Relaxed surfaces of RbKHf4Sb4ON (P4/mmm)

Miller indices refer to the conventional cell with roughly a = 6.2 Å, c = 8.3 Å. A slab's termination, or an adsorbate's site, needn't be the most stable one. Unless it was free, the lattice is the bulk crystal's, which may come from another functional.

A (001) slab with Rb2 beyond the crystal's formula (16 Hf, 4 K, 4 N, 4 O, 6 Rb and 16 Sb atoms), relaxed in r2SCAN:
50
Lattice="6.187 0 0 0 12.3741 0 0 0 32.4289" pbc="T T F"
Rb 0 0.137 8.298
Rb 0 6.05 8.298
K 3.094 9.281 8.716
Sb 3.094 0.049 10.031
Sb 3.094 6.138 10.031
Sb 0 9.281 10.002
Sb 0 3.094 10.075
N 3.094 9.281 12.047
Hf 1.572 1.58 12.106
Hf 4.615 1.58 12.106
N 3.094 3.094 12.123
Hf 1.572 4.607 12.106
Hf 4.615 4.607 12.106
O 0 6.191 12.082
Hf 1.575 7.752 12.091
Hf 4.612 7.752 12.091
Hf 1.575 10.809 12.091
Hf 4.612 10.809 12.091
O 0 12.37 12.082
Sb 0 3.094 14.122
Sb 3.094 6.203 14.1
Sb 0 9.281 14.076
Sb 3.094 12.358 14.1
Rb 0 0 16.214
K 3.094 3.094 16.201
Rb 0 6.187 16.214
K 3.094 9.281 16.228
Sb 3.094 0.016 18.329
Sb 3.094 6.171 18.329
Sb 0 9.281 18.307
Sb 0 3.094 18.352
O 0 0.004 20.347
Hf 1.575 1.565 20.338
Hf 4.612 1.565 20.338
Hf 1.575 4.622 20.338
Hf 4.612 4.622 20.338
O 0 6.183 20.347
Hf 1.572 7.767 20.323
Hf 4.615 7.767 20.323
N 3.094 9.281 20.306
Hf 1.572 10.794 20.323
Hf 4.615 10.794 20.323
N 3.094 3.094 20.382
Sb 0 3.094 22.427
Sb 3.094 6.236 22.398
Sb 0 9.281 22.353
Sb 3.094 12.325 22.398
K 3.094 3.094 23.713
Rb 0 6.324 24.131
Rb 0 12.237 24.131

A (001) slab with K2 beyond the crystal's formula (16 Hf, 6 K, 4 N, 4 O, 4 Rb and 16 Sb atoms), relaxed in r2SCAN:
50
Lattice="8.7498 0 0 0 8.7498 0 0 0 32.4289" pbc="T T F"
Rb 4.375 4.375 8.401
K 4.375 0 8.662
K 0 4.375 8.662
Sb 2.161 2.161 10.04
Sb 6.589 2.161 10.04
Sb 2.161 6.589 10.04
Sb 6.589 6.589 10.04
O 0 0 12.128
Hf 2.216 0 12.112
N 4.375 0 12.074
Hf 6.534 0 12.112
Hf 0 2.216 12.112
Hf 4.375 2.153 12.098
N 0 4.375 12.074
Hf 2.153 4.375 12.098
O 4.375 4.375 12.071
Hf 6.597 4.375 12.098
Hf 0 6.534 12.112
Hf 4.375 6.597 12.098
Sb 2.194 2.194 14.106
Sb 6.556 2.194 14.106
Sb 2.194 6.556 14.106
Sb 6.556 6.556 14.106
Rb 0 0 16.214
K 4.375 0 16.214
K 0 4.375 16.214
Rb 4.375 4.375 16.214
Sb 2.194 2.194 18.323
Sb 6.556 2.194 18.323
Sb 2.194 6.556 18.323
Sb 6.556 6.556 18.323
O 0 0 20.301
Hf 2.216 0 20.317
Hf 6.534 0 20.317
Hf 0 2.216 20.317
Hf 4.375 2.153 20.331
Hf 2.153 4.375 20.331
Hf 6.597 4.375 20.331
Hf 0 6.534 20.317
Hf 4.375 6.597 20.331
N 4.375 0 20.355
N 0 4.375 20.355
O 4.375 4.375 20.357
Sb 2.161 2.161 22.389
Sb 6.589 2.161 22.389
Sb 2.161 6.589 22.389
Sb 6.589 6.589 22.389
K 4.375 0 23.767
K 0 4.375 23.767
Rb 4.375 4.375 24.028

A (001) slab with KRb beyond the crystal's formula (8 Hf, 3 K, 2 N, 2 O, 3 Rb and 8 Sb atoms), relaxed in r2SCAN:
26
Lattice="6.187 0 0 0 6.187 0 0 0 32.4289" pbc="T T F"
Rb 0 0 8.348
K 3.094 3.094 8.738
Sb 3.094 0 10.059
Sb 0 3.094 10.059
O 0 0 12.09
Hf 1.571 1.571 12.135
Hf 4.616 1.571 12.135
N 3.094 3.094 12.083
Hf 1.571 4.616 12.135
Hf 4.616 4.616 12.135
Sb 3.094 0 14.128
Sb 0 3.094 14.128
Rb 0 0 16.214
K 3.094 3.094 16.214
Sb 3.094 0 18.301
Sb 0 3.094 18.301
O 0 0 20.339
Hf 1.571 1.571 20.294
Hf 4.616 1.571 20.294
N 3.094 3.094 20.346
Hf 1.571 4.616 20.294
Hf 4.616 4.616 20.294
Sb 3.094 0 22.37
Sb 0 3.094 22.37
K 3.094 3.094 23.691
Rb 0 0 24.081

A (001) slab (16 Hf, 4 K, 4 N, 4 O, 4 Rb and 16 Sb atoms), relaxed in r2SCAN:
48
Lattice="8.7498 0 0 0 8.7498 0 0 0 32.4289" pbc="T T F"
Rb 0 0 8.252
K 4.375 0 8.642
Sb 2.167 2.243 10.008
Sb 6.583 2.243 10.008
Sb 2.167 6.506 10.008
Sb 6.583 6.506 10.008
O 0 0 12.05
Hf 2.22 0 12.029
N 4.375 0 11.996
Hf 6.53 0 12.029
Hf 4.375 2.16 12.019
Hf 4.375 6.59 12.019
Hf 0 2.227 12.074
N 0 4.375 12.1
Hf 2.153 4.375 12.076
O 4.375 4.375 12.07
Hf 6.597 4.375 12.076
Hf 0 6.523 12.074
Sb 2.202 2.173 14.069
Sb 6.547 2.173 14.069
Sb 2.202 6.577 14.069
Sb 6.547 6.577 14.069
Rb 0 0 16.214
K 4.375 0 16.214
K 0 4.375 16.214
Rb 4.375 4.375 16.214
Sb 2.202 2.173 18.36
Sb 6.547 2.173 18.36
Sb 2.202 6.577 18.36
Sb 6.547 6.577 18.36
N 0 4.375 20.329
O 0 0 20.379
Hf 2.22 0 20.4
N 4.375 0 20.433
Hf 6.53 0 20.4
Hf 0 2.227 20.355
Hf 4.375 2.16 20.41
Hf 2.153 4.375 20.353
O 4.375 4.375 20.359
Hf 6.597 4.375 20.353
Hf 0 6.523 20.355
Hf 4.375 6.59 20.41
Sb 2.167 2.243 22.421
Sb 6.583 2.243 22.421
Sb 2.167 6.506 22.421
Sb 6.583 6.506 22.421
K 4.375 0 23.787
Rb 0 0 24.177

A (001) slab with Hf4K2NSb4O beyond the crystal's formula (8 Hf, 3 K, 2 N, 2 O, 1 Rb and 8 Sb atoms), relaxed in r2SCAN:
24
Lattice="6.187 0 0 0 6.187 0 0 0 32.4289" pbc="T T F"
K 3.094 3.094 8.5
Sb 3.094 0 10.015
Sb 0 3.094 10.015
N 3.094 3.094 12.044
O 0 0 12.078
Hf 1.568 1.568 12.054
Hf 4.619 1.568 12.054
Hf 1.568 4.619 12.054
Hf 4.619 4.619 12.054
Sb 3.094 0 14.076
Sb 0 3.094 14.076
Rb 0 0 16.214
K 3.094 3.094 16.214
Sb 3.094 0 18.353
Sb 0 3.094 18.353
O 0 0 20.351
Hf 1.568 1.568 20.375
Hf 4.619 1.568 20.375
N 3.094 3.094 20.385
Hf 1.568 4.619 20.375
Hf 4.619 4.619 20.375
Sb 3.094 0 22.414
Sb 0 3.094 22.414
K 3.094 3.094 23.929

A (001) slab with Hf4NRb2Sb4O beyond the crystal's formula (8 Hf, 1 K, 2 N, 2 O, 3 Rb and 8 Sb atoms), relaxed in r2SCAN:
24
Lattice="6.187 0 0 0 6.187 0 0 0 32.4289" pbc="T T F"
Rb 0 0 8.239
Sb 3.094 0 10.022
Sb 0 3.094 10.022
O 0 0 12.067
Hf 1.574 1.574 12.063
Hf 4.613 1.574 12.063
N 3.094 3.094 12.083
Hf 1.574 4.613 12.063
Hf 4.613 4.613 12.063
Sb 3.094 0 14.081
Sb 0 3.094 14.081
Rb 0 0 16.214
K 3.094 3.094 16.214
Sb 3.094 0 18.348
Sb 0 3.094 18.348
N 3.094 3.094 20.346
O 0 0 20.362
Hf 1.574 1.574 20.366
Hf 4.613 1.574 20.366
Hf 1.574 4.613 20.366
Hf 4.613 4.613 20.366
Sb 3.094 0 22.407
Sb 0 3.094 22.407
Rb 0 0 24.19
